Relaxed surfaces of Y4O3N2 (Cmcm)

Miller indices refer to the conventional cell with roughly a = 3.5 Å, b = 11.0 Å, c = 14.2 Å. A slab's termination, or an adsorbate's site, needn't be the most stable one. Unless it was free, the lattice is the bulk crystal's, which may come from another functional.

A (130) slab (20 N, 30 O and 40 Y atoms), relaxed in r2SCAN:
90
Lattice="7.5147 0 0 0 13.714 0 0 0 27.8901" pbc="T T F"
O 1.234 3.429 7.778
Y 6.583 3.429 8.195
Y 2.213 1.531 8.497
O 4.54 2.087 8.526
O 4.54 4.77 8.526
Y 2.213 5.326 8.497
N 0.047 0.723 8.838
N 0.047 6.134 8.838
Y 5.291 0.048 9.006
Y 5.291 6.809 9.006
N 2.999 7.429 9.171
N 2.999 13.142 9.171
Y 0.911 8.282 9.462
Y 0.911 12.289 9.462
O 5.947 8.847 9.773
O 5.947 11.724 9.773
O 1.836 10.286 10.147
Y 4.154 10.286 10.098
O 6.614 3.429 10.3
Y 4.321 3.429 10.419
O 2.309 2.065 10.745
O 2.309 4.792 10.745
Y 0.015 1.485 10.968
Y 0.015 5.372 10.968
N 5.369 0.669 11.255
N 5.369 6.188 11.255
Y 3.106 6.87 11.438
Y 3.106 13.701 11.438
N 0.848 7.591 11.629
N 0.848 12.98 11.629
Y 6.191 8.358 11.972
Y 6.191 12.213 11.972
O 3.856 8.955 12.104
O 3.856 11.616 12.104
Y 1.811 10.286 12.428
O 4.359 3.429 12.687
O 7.106 10.286 12.759
Y 2.13 3.429 12.918
O 0.133 2.063 13.288
O 0.133 4.794 13.288
Y 5.302 1.503 13.425
Y 5.302 5.354 13.425
N 3.156 0.664 13.731
N 3.156 6.193 13.731
Y 0.884 0 13.945
Y 0.884 6.857 13.945
N 6.128 7.521 14.159
N 6.128 13.05 14.159
Y 3.981 8.36 14.465
Y 3.981 12.211 14.465
O 1.636 8.92 14.602
O 1.636 11.651 14.602
Y 7.153 10.286 14.972
O 2.177 3.429 15.131
O 4.925 10.286 15.203
Y 7.472 3.429 15.462
O 5.428 2.098 15.786
O 5.428 4.759 15.786
Y 3.092 1.501 15.919
Y 3.092 5.356 15.919
N 0.92 0.734 16.262
N 0.92 6.123 16.262
Y 6.177 0.013 16.452
Y 6.177 6.844 16.452
N 3.914 7.526 16.635
N 3.914 13.045 16.635
Y 1.753 8.342 16.922
Y 1.753 12.229 16.922
O 6.975 8.922 17.145
O 6.975 11.649 17.145
Y 4.963 10.286 17.471
O 2.669 10.286 17.59
O 7.447 3.429 17.743
Y 5.129 3.429 17.792
O 3.336 1.99 18.117
O 3.336 4.867 18.117
Y 0.857 1.425 18.428
Y 0.857 5.432 18.428
N 6.284 0.572 18.719
N 6.284 6.285 18.719
Y 3.992 6.905 18.884
Y 3.992 13.666 18.884
N 1.721 7.58 19.052
N 1.721 12.991 19.052
Y 7.07 8.388 19.393
O 4.743 8.944 19.364
O 4.743 11.627 19.364
Y 7.07 12.183 19.393
Y 2.701 10.286 19.695
O 0.535 10.286 20.112

A (132) slab (20 N, 30 O and 40 Y atoms), relaxed in r2SCAN with the first 26 atoms held:
90
Lattice="7.5147 0 0 -3.0944 14.5885 0 0 0 27.331" pbc="T T F"
Y 2.175 13.938 11.483
N 3.911 3.624 11.749
O 3.222 0.486 12.327
Y 1.765 4.286 12.329
Y 0.888 0.971 12.664
O -0.569 4.771 12.666
N 6.256 1.634 13.243
Y 4.898 5.908 13.51
O -0.569 7.322 13.591
Y 1.765 7.91 13.643
N 3.911 8.79 13.623
O 2.198 13.172 13.594
Y 3.979 2.205 13.665
O 2.665 5.826 13.737
Y -1.326 9.499 13.665
N 0.952 10.208 13.708
Y 3.098 11.088 13.688
O -2.083 11.676 13.74
Y -0.035 13.09 13.821
N 1.701 2.776 14.088
Y -0.445 3.438 14.667
O -2.083 14.227 14.665
Y 6.192 0.123 15.002
O 4.736 3.923 15.004
N 4.046 0.785 15.582
Y 2.687 5.06 15.848
O -0.147 2.08 7.874
Y 5.362 2.874 8.181
N 3.233 3.402 8.697
Y 0.956 3.732 8.912
O -0.346 7.621 8.952
Y 1.681 8.315 8.981
O 3.836 9.035 9.02
Y -1.388 9.622 8.997
N 0.93 10.387 8.985
Y -0.003 12.759 9.044
O 2.216 0.127 9.096
Y 3.162 11.347 9.077
N -2.096 11.821 9.071
Y 0.06 0.377 9.254
O 2.241 13.316 9.261
N 6.163 4.478 9.491
O 5.402 1.428 9.956
Y 3.906 5.1 10.032
Y 3.128 1.751 10.271
O 1.596 5.47 10.313
N 0.922 2.404 10.799
Y -0.481 6.457 10.786
O 1.721 8.248 11.185
Y 4.019 8.753 11.319
N -1.397 9.702 11.258
O 0.115 12.534 11.341
O 4.39 14.042 11.317
Y 6.186 3.06 11.362
O 4.859 6.656 11.379
Y 0.873 10.394 11.375
N 3.157 11.11 11.362
Y -2.191 11.971 11.384
Y -0.461 7.027 15.947
Y 1.771 1.349 15.969
O 0.473 4.956 16.014
O 4.748 6.464 15.99
N 1.706 7.888 15.969
Y 3.99 8.604 15.956
Y 0.844 10.245 16.012
O 0.004 12.342 15.952
N -1.254 9.296 16.073
O 3.142 10.75 16.146
N 7.036 2.005 16.532
Y -2.171 12.541 16.545
O 3.267 13.528 17.018
Y 4.829 2.658 17.06
Y 0.957 13.897 17.299
O 2.555 2.982 17.375
N -1.3 14.519 17.84
Y 0.383 4.032 18.077
O 2.622 5.681 18.07
O 5.741 4.282 18.235
Y 4.866 6.238 18.287
N -0.556 7.177 18.26
Y 1.701 7.65 18.254
N 3.933 8.61 18.346
Y -1.264 9.376 18.334
O 1.027 9.963 18.311
Y 7.001 0.677 18.419
Y 3.182 10.682 18.35
O -2.306 11.376 18.379
N 4.725 1.007 18.634
Y 2.595 1.535 19.15
O 0.59 2.33 19.457

A (131) slab (20 N, 30 O and 40 Y atoms), relaxed in r2SCAN with the first 36 atoms held:
90
Lattice="7.5147 0 0 2.2101 13.9378 0 0 0 28.0325" pbc="T T F"
N 5.372 5.225 11.688
Y 3.094 5.859 12.008
N 8.332 6.493 12.329
O 4.408 2.277 12.545
Y 2.175 2.234 12.783
Y 6.186 7.243 12.789
O 7.642 0.827 12.94
Y 5.308 0.238 12.988
O 3.851 7.777 13.04
Y 3.094 12.606 13.232
N 5.372 13.312 13.155
N 8.332 11.9 13.31
O 7.642 3.497 13.424
O 3.851 10.447 13.524
Y 6.186 11.036 13.477
Y 5.308 4.031 13.676
Y 1.803 9.04 13.681
O 7.085 8.997 13.919
N 3.162 4.781 14.136
Y 0.884 5.415 14.456
N 6.122 6.049 14.776
O 2.198 1.833 14.993
Y 7.48 1.79 15.231
Y 3.975 6.799 15.236
O 5.432 0.383 15.388
Y 5.308 13.732 15.435
O 1.641 7.333 15.487
N 3.162 12.868 15.602
Y 8.399 12.162 15.68
N 6.122 11.456 15.757
O 5.432 3.053 15.872
Y 3.975 10.592 15.924
O 1.641 10.004 15.972
Y 3.098 3.587 16.123
Y 7.108 8.596 16.129
O 4.875 8.553 16.367
O 1.333 3.123 7.747
Y 2.158 1.105 8.103
Y 6.733 3.513 8.214
N 0.113 0.119 8.331
O 4.36 1.594 8.265
Y 7.552 13.601 8.381
N 5.332 12.627 8.467
Y 3.029 11.88 8.612
O 4.577 4.349 8.702
O 8.231 11.308 8.746
Y 6.084 10.575 8.846
Y 2.298 4.839 8.851
O 4.054 9.921 9.011
N 7.519 5.456 9.195
Y 5.265 6.275 9.618
N 2.993 6.762 9.894
O 6.646 2.707 10.176
Y 4.375 2.604 10.308
Y 8.433 7.598 10.328
O 2.286 1.249 10.41
Y 7.528 0.653 10.545
O 6.116 8.136 10.559
N 7.569 13.776 10.67
N 3.028 12.304 10.841
Y 5.29 13.101 10.822
O 2.32 3.914 10.932
O 6.052 10.928 11.042
Y 3.997 9.431 11.142
Y 8.414 11.442 11.064
Y 7.527 4.462 11.31
O 1.77 9.381 11.418
N 0.915 4.221 16.508
Y 6.198 4.941 16.903
N 3.939 5.651 17.251
O 7.439 1.356 17.473
Y 5.16 1.351 17.614
Y 1.78 6.443 17.742
O 5.546 13.844 17.663
O 7.02 6.811 17.94
Y 3.069 13.227 17.868
N 8.461 12.387 17.984
N 3.906 11.1 18.13
Y 6.191 11.681 18.085
O 3.367 2.743 18.192
O 7.015 9.596 18.199
Y 1.75 10.182 18.315
Y 0.935 3.138 18.509
Y 4.846 8.057 18.538
O 2.676 8.231 18.618
N 6.284 3.927 19.012
Y 3.959 4.658 19.348
N 1.676 5.039 19.502
Y 7.063 5.706 19.978
O 5.042 6.52 20.096
